Relaxed structures: amorphous Si59P27Al14 oxide

A learned potential made each cell by melting and quenching, and DFT then relaxed it at 0 K.

A cell of the glass, with its volume free (Al5O68P9Si19), relaxed in r2SCAN+rVV10:
101
Lattice="11.2446 0 0 0 11.2446 0 0 0 11.2446" pbc="T T T"
O 3.981 2.063 0.126
O 8.694 5.822 0.244
Si 4.451 0.522 0.376
O 3.141 10.799 0.443
O 4.781 4.529 0.457
Si 9.867 4.705 0.472
O 4.444 7.174 0.55
O 7.439 10.003 0.608
Si 1.682 11.153 0.948
O 11.22 5.459 1.162
Si 4.199 5.752 1.283
O 2.544 5.485 1.388
O 10.243 1.095 1.511
O 7.661 1.436 1.534
O 9.325 3.609 1.508
O 0.9 9.834 1.484
O 5.32 0.18 1.642
O 1.29 7.498 1.654
P 1.193 5.975 1.886
Al 7.007 11.109 1.888
Si 9.028 2.066 2.011
O 1.377 3.241 2.196
O 1.899 0.793 2.289
P 0.71 8.741 2.547
O 4.849 5.84 2.743
P 2.027 2.18 2.952
O 10.598 8.482 2.987
O 3.552 2.404 3.359
O 1.069 5.764 3.41
O 9.002 2.009 3.626
O 1.817 8.912 3.618
O 7.467 10.549 3.618
O 7.425 5.462 3.682
Si 5.826 5.622 3.99
O 10.92 3.61 4.194
O 1.627 1.859 4.474
Si 0.031 5.11 4.506
O 9.928 5.988 4.58
O 5.376 4.356 4.841
Si 9.711 2.727 4.85
Si 8.464 5.359 4.943
Si 3.217 2.012 4.982
O 5.68 6.947 4.961
P 7.136 9.99 4.984
O 7.596 8.468 5.063
O 5.623 9.927 5.141
Al 1.789 8.753 5.346
O 3.979 0.764 5.517
O 8.697 3.853 5.477
O 10.3 1.679 5.877
O 0.846 5.085 5.936
O 0.141 8.933 5.879
O 3.411 3.233 5.998
O 2.182 7.149 6.03
P 6.772 7.435 5.993
O 7.776 6.253 6.125
Al 4.401 10.52 6.208
O 7.819 10.639 6.194
Si 4.86 3.932 6.316
O 2.79 9.759 6.378
P 1.314 6.228 6.859
O 5.937 3.103 7.076
O 4.432 5.241 7.178
O 6.226 7.956 7.23
O 1.065 0.544 7.328
Si 10.858 1.225 7.33
P 10.857 8.521 7.274
O 0.033 6.911 7.372
O 9.428 8.621 7.478
Al 1.811 10.334 7.83
O 5.114 10.452 7.81
O 9.76 0.147 7.852
Si 8.171 11.024 7.851
O 7.252 1.028 8.08
O 2.028 5.629 8.065
O 10.937 2.581 8.234
O 0.614 9.129 8.28
Al 6.907 2.661 8.445
Si 3.6 5.305 8.541
O 8.444 3.422 8.681
O 8.598 6.196 8.959
O 7.86 10.034 9.121
O 3.034 10.25 9.088
P 4.555 10.236 9.192
Si 9.816 3.016 9.327
O 4.151 6.58 9.331
O 3.548 3.995 9.475
O 5.046 8.927 9.848
O 5.971 2.997 9.879
O 5.078 0.084 10.131
O 9.653 1.712 10.299
O 10.441 4.16 10.329
P 8.214 6.719 10.25
Si 5.121 7.38 10.325
O 6.641 6.849 10.459
Si 4.612 3.347 10.579
Si 8.407 9.703 10.619
O 8.77 8.097 10.662
O 9.84 10.418 10.868
O 0.788 0.555 11.024
Si 10.404 0.634 11.203

A cell of the glass, with its volume free (Al5O70P9Si20), relaxed in r2SCAN+rVV10:
104
Lattice="11.348 0 0 0 11.348 0 0 0 11.348" pbc="T T T"
Si 5.14 11.078 0.06
O 8.882 5.725 0.216
O 1.606 0.081 0.289
O 6.159 2.596 0.45
O 6.642 0.142 0.45
O 4.056 0.832 0.546
Si 7.447 1.548 0.471
Si 2.529 1.345 0.638
P 9.937 4.779 0.692
O 11.302 5.573 0.726
O 9.272 8.343 0.656
P 6.004 4.05 0.908
O 4.854 9.667 0.886
O 4.959 6.718 0.979
P 10.203 9.473 1.094
O 4.464 4.194 1.282
O 2.549 5.98 1.543
O 8.39 1.767 1.703
Si 1.057 5.587 1.934
Si 4.091 5.705 1.885
O 0.079 8.793 1.885
O 9.609 10.548 1.884
O 6.881 4.49 1.992
O 9.72 4.191 2.075
O 2.196 1.802 2.197
O 1.158 4.038 2.373
P 4.716 9.246 2.352
O 3.705 8.263 2.693
Al 9.457 2.551 2.761
O 6.15 8.934 2.89
O 11.166 2.05 2.975
P 1.199 2.654 3.021
O 4.36 10.707 3.023
O 0.575 6.559 3.107
Si 0.32 8.147 3.346
O 4.499 5.6 3.44
O 8.026 7.379 4.097
O 1.574 8.744 4.168
O 8.727 2.336 4.327
Si 6.744 8.323 4.311
O 10.401 8.348 4.315
O 1.763 2.886 4.393
P 4.118 11.065 4.521
O 3.055 0.733 4.667
Si 5.137 5.883 4.876
Si 9.377 7.324 5.01
O 5.578 7.435 5.001
O 5.447 0.232 5.063
O 10.102 5.855 5.073
O 7.138 9.598 5.213
O 3.739 9.763 5.229
O 6.338 4.949 5.401
Si 2.228 9.133 5.569
P 8.723 1.949 5.789
Al 2.475 2.044 5.754
O 3.823 5.664 5.878
O 1.323 5.933 5.937
O 7.755 0.729 5.999
Si 6.658 10.913 5.995
Si 11.114 5.302 6.237
O 10.034 1.554 6.343
O 11.295 3.762 6.253
O 2.792 7.839 6.434
O 3.822 2.786 6.518
O 8.014 3.137 6.506
O 9.02 7.736 6.536
O 1.32 9.994 6.495
P 2.643 6.338 6.558
Si 7.062 4.436 6.79
O 1.3 1.392 6.861
O 6.01 10.506 7.401
Al 11.318 2.502 7.484
O 7.955 5.572 7.491
O 10.604 5.959 7.619
Al 1.685 11.213 7.678
O 5.857 4.007 7.754
Si 9.14 6.68 7.795
O 3.425 11.179 7.804
Si 4.687 2.889 7.871
O 2.725 5.922 8.021
O 5.429 1.493 8.242
Si 4.916 11.306 8.341
O 10.021 2.481 8.656
O 1.151 3.273 8.681
O 3.794 3.286 9.146
O 0.781 11.144 9.12
O 9.092 7.362 9.206
P 2.854 6.404 9.589
Si 2.3 3.505 9.713
O 4.408 6.491 9.731
O 2.127 7.626 9.855
O 5.023 10.732 9.851
Si 9.779 2.259 10.18
O 2.36 5.101 10.253
O 8.234 1.837 10.44
O 6.803 7.445 10.622
Si 0.335 11.248 10.632
Al 8.527 7.304 10.824
O 10.731 1.174 10.899
O 6.112 4.874 10.912
Si 5.617 6.451 10.866
O 10.127 3.661 11.016
O 2.197 2.63 11.084
O 10.907 9.895 11.105

A cell of the glass, with its volume free (Al3O67P9Si20), relaxed in r2SCAN+rVV10:
99
Lattice="11.0738 0 0 0 11.0738 0 0 0 11.0738" pbc="T T T"
O 0.257 4.696 0.054
P 3.796 3.008 0.164
O 5.117 2.255 0.492
O 4.022 4.454 0.535
O 2.616 2.308 0.708
Si 6.712 2.518 0.71
O 7.574 1.17 0.874
Al 3.645 6.09 1.039
O 7.718 6.42 1.075
Al 0.808 1.652 1.343
O 10.255 0.785 1.363
O 5.123 6.969 1.356
O 9.312 4.125 1.681
Si 10.916 4.483 1.671
Si 8.799 0.788 1.895
O 1.562 0.217 2.012
O 6.892 3.374 2.099
Si 6.507 6.828 2.106
O 0.59 3.21 2.221
O 11.053 5.978 2.244
O 0.9 8.623 2.264
O 8.262 10.355 2.39
O 2.691 5.935 2.461
O 9.417 8.115 2.464
Si 10.937 7.489 2.744
Si 8.367 3.418 2.792
O 7.002 8.282 2.812
Si 1.162 10.113 2.975
O 8.69 1.869 3.141
P 8.333 9.002 3.068
O 6.545 5.702 3.249
O 10.855 10.355 3.859
Si 3.058 6.067 4.006
O 2.349 9.924 4.058
O 8.623 4.293 4.166
O 3.538 7.595 4.27
O 4.287 5.112 4.43
O 10.957 7.358 4.363
O 2.225 2.575 4.649
O 8.605 9.221 4.567
Si 5.826 5.469 4.701
Si 3.099 8.916 5.047
O 1.87 5.781 5.06
Si 9.956 10.08 5.162
O 10.656 4.908 5.44
Si 0.434 6.327 5.489
O 6.163 6.824 5.49
O 4.502 9.633 5.497
O 6.362 4.144 5.569
P 9.203 4.473 5.583
O 9.324 0.424 5.651
O 3.936 1.122 5.855
P 2.578 1.905 5.877
O 9.295 3.05 6.179
O 8.476 5.561 6.341
O 10.642 9.285 6.335
O 1.57 0.796 6.37
O 2.188 8.649 6.353
Si 4.609 10.867 6.488
O 6.152 0.17 6.848
Si 9.331 1.518 6.815
O 0.276 7.014 6.919
Al 6.966 6.534 6.972
O 2.769 2.9 7.118
Si 6.308 4.001 7.21
Si 0.82 8.579 7.279
O 5.72 2.502 7.463
O 8.006 1.417 7.721
O 10.587 1.312 7.796
O 5.82 5.416 7.762
Si 0.909 0.469 7.861
O 7.396 7.889 7.922
O 3.951 10.449 7.916
P 6.502 1.223 7.977
O 7.713 3.868 8.053
O 0.871 10.001 8.194
O 3.918 7.738 8.581
Si 2.426 2.715 8.696
O 1.9 1.216 8.906
O 1.411 7.789 8.858
O 8.345 10.008 8.902
O 1.191 3.776 9.022
Si 4.357 9.315 8.973
P 7.411 8.911 9.054
O 6.122 0.913 9.343
O 5.912 9.321 9.314
O 9.808 3.732 9.42
Si 8.228 4.166 9.52
O 3.702 3.025 9.642
P 2.701 7.803 9.616
O 8.173 5.767 9.807
P 0.1 3.555 10.113
O 3.188 9.242 10.161
O 7.596 8.079 10.408
O 7.33 3.41 10.587
O 0.221 2.212 10.724
O 2.775 6.788 10.719
P 8.489 6.868 10.873
O 9.901 7.162 11.025

A cell of the glass, with its volume free (Al5O68P9Si19), relaxed in r2SCAN+rVV10:
101
Lattice="11.2261 0 0 0 11.2261 0 0 0 11.2261" pbc="T T T"
O 3.049 8.552 0.049
P 3.988 2.65 0.215
O 3.447 4.059 0.306
O 1.861 11.159 0.377
O 10.791 10.094 0.538
O 5.214 7.592 0.8
O 7.666 3.082 0.958
O 4.468 10.711 1.08
Al 2.898 9.89 1.188
O 8.324 10.62 1.311
P 0.673 10.803 1.308
O 8.86 5.337 1.414
Si 9.59 6.761 1.458
O 3.896 1.913 1.561
O 8.632 8.009 1.645
P 4.844 0.609 2.07
O 0.168 0.769 2.107
Si 8 4.173 2.124
O 0.729 4.532 2.137
O 6.212 1.055 2.196
O 1.427 9.751 2.183
Si 8.033 9.401 2.273
Si 5.242 8.073 2.38
O 6.419 9.115 2.508
O 6.52 4.75 2.562
O 10.737 6.72 2.617
O 1.943 6.696 2.708
O 3.716 8.565 2.791
P 0.714 5.743 2.944
O 4.088 0.151 3.332
O 5.376 6.745 3.282
O 8.627 3.516 3.421
Al 0.496 1.268 3.806
P 6.475 5.753 3.771
Si 2.603 7.736 3.789
O 8.614 9.582 3.777
O 2.164 1.706 4.084
O 7.758 6.38 4.067
O 10.777 2.536 4.456
O 0.71 5.556 4.497
Si 3.297 0.759 4.648
O 1.573 8.658 4.566
O 0.262 11 4.642
Si 9.441 3.288 4.812
O 5.809 4.943 4.907
O 3.26 6.773 4.914
O 6.41 10.549 5.112
Si 8.002 10.019 5.191
Si 1.245 10.042 5.418
O 4.444 1.481 5.536
O 9.726 4.739 5.534
O 2.745 10.742 5.522
O 4.815 8.436 5.849
O 8.546 2.464 5.891
Si 11.088 5.496 5.902
O 8.973 11.094 5.871
O 3.514 3.926 6.025
Si 5.995 9.436 6.248
Si 4.95 4.71 6.275
O 7.534 8.827 6.264
Si 3.795 7.285 6.373
Si 4.186 2.559 6.688
O 11.136 6.879 6.655
Si 8.767 1.157 6.811
O 0.722 9.614 6.869
O 4.737 6.111 7.016
O 5.543 3.422 7.125
O 0.582 4.45 7.062
O 2.632 7.637 7.399
Al 0.921 8.039 7.494
O 5.499 10.053 7.638
O 7.444 0.916 7.725
O 10.048 1.31 7.799
O 3.379 1.871 7.888
P 0.654 4.392 8.578
O 1.173 0.891 8.921
O 2.09 4.546 9.049
Si 2.747 0.99 9.08
Si 10.917 1.51 9.135
O 0.009 3.156 9.14
Si 4.934 10.245 9.1
O 10.992 5.529 9.233
O 3.403 10.744 9.161
Si 7.343 0.592 9.302
O 0.456 7.891 9.261
O 5.835 0.174 9.757
O 5.066 8.761 9.827
O 8.371 10.722 9.798
O 7.579 2.076 10.001
O 6.925 4.558 10.232
O 4.01 6.515 10.165
P 0.203 6.743 10.191
O 3.197 1.895 10.394
O 10.259 1.164 10.526
Al 2.795 5.304 10.485
P 6.965 3.226 10.804
P 4.299 7.852 10.804
O 5.465 2.651 11.034
O 1.4 6.249 10.976
O 10.276 6.969 11.16
Al 9.375 10.998 11.199

A cell of the glass, with its volume free (Al5O68P9Si19), relaxed in r2SCAN+rVV10:
101
Lattice="11.3403 0 0 0 11.3403 0 0 0 11.3403" pbc="T T T"
O 10.068 9.041 0.093
O 3.991 6.516 0.31
P 2.534 6.956 0.332
P 3.557 3.412 0.484
O 10.417 0.205 0.606
O 4.199 2.059 0.603
O 9.131 4.338 0.634
O 8.892 6.849 0.568
O 7.813 11.248 0.668
Al 6.427 10.301 0.97
Si 3.843 0.497 1.137
O 1.025 9.846 1.119
Si 10.803 10.064 1.112
Si 9.181 5.618 1.584
O 5.206 11.265 1.667
O 2.174 7.148 1.803
O 3.204 3.948 1.923
O 6.481 8.77 1.889
O 10.747 5.716 2.258
O 2.793 0.772 2.35
O 10.189 9.863 2.631
O 5.485 4.659 2.819
O 8.187 5.614 2.808
O 4.495 7.397 2.782
P 5.718 8.259 3.097
P 4.111 4.427 3.188
Si 2.75 7.072 3.366
O 0.638 11.235 3.558
P 10.974 6.305 3.698
Si 2.121 0.427 3.754
O 3.201 5.517 3.791
O 5.139 9.524 3.803
O 1.052 6.783 3.865
O 9.892 7.352 3.917
P 10.497 10.788 3.855
O 9.579 0.542 4.101
O 6.696 7.602 4.061
O 3.954 3.237 4.22
Al 8.182 6.69 4.163
O 2.857 8.299 4.419
O 1.956 1.837 4.59
O 3.054 10.852 4.69
O 10.738 5.167 4.756
Si 3.876 9.481 4.834
O 10.683 9.764 5.023
P 2.988 2.682 5.349
O 8.465 6.101 5.768
O 2.221 3.796 6
Si 9.794 5.296 6.141
O 3.87 1.854 6.237
O 4.6 9.263 6.24
Si 10.76 9.964 6.636
O 9.388 3.823 6.666
O 2.69 6.557 6.872
O 0.803 10.719 7.025
O 9.492 10.825 7.137
O 4.495 4.47 7.182
Al 2.759 4.873 7.291
O 10.742 5.939 7.291
O 10.633 8.507 7.285
O 6.854 3.697 7.448
Si 4.65 9.56 7.821
Al 3.962 1.273 7.945
Si 8.418 3.337 7.852
O 8.464 1.748 7.966
O 4.771 11.103 8.118
P 5.498 3.891 8.155
Si 10.998 7.249 8.202
Si 9.484 0.559 8.341
Si 2.705 7.345 8.272
Si 1.022 0.221 8.45
O 2.308 1.168 8.386
O 3.311 8.841 8.385
O 5.942 8.698 8.47
O 10.994 1.139 8.559
O 4.965 2.561 8.689
O 1.893 4.435 8.756
O 1.162 7.362 8.751
O 3.673 6.372 9.189
O 8.789 4.066 9.259
O 5.792 4.925 9.25
O 10.099 7.139 9.546
O 1.032 10.468 9.618
O 8.973 11.168 9.685
P 6.408 8.443 9.926
O 7.939 8.424 9.963
Si 1.325 4.412 10.23
Si 4.787 5.865 10.266
O 11.146 3.955 10.393
O 5.987 7.042 10.376
Si 9.565 3.602 10.62
Si 9.289 7.85 10.731
O 5.869 9.549 10.783
O 9.118 2.092 10.875
O 2.371 8.224 10.904
Al 1.931 9.955 10.982
O 2.195 3.3 11.137
O 4.476 4.32 11.057
O 1.611 5.823 11.113
Si 9.024 0.507 11.172
O 3.234 11.046 11.255
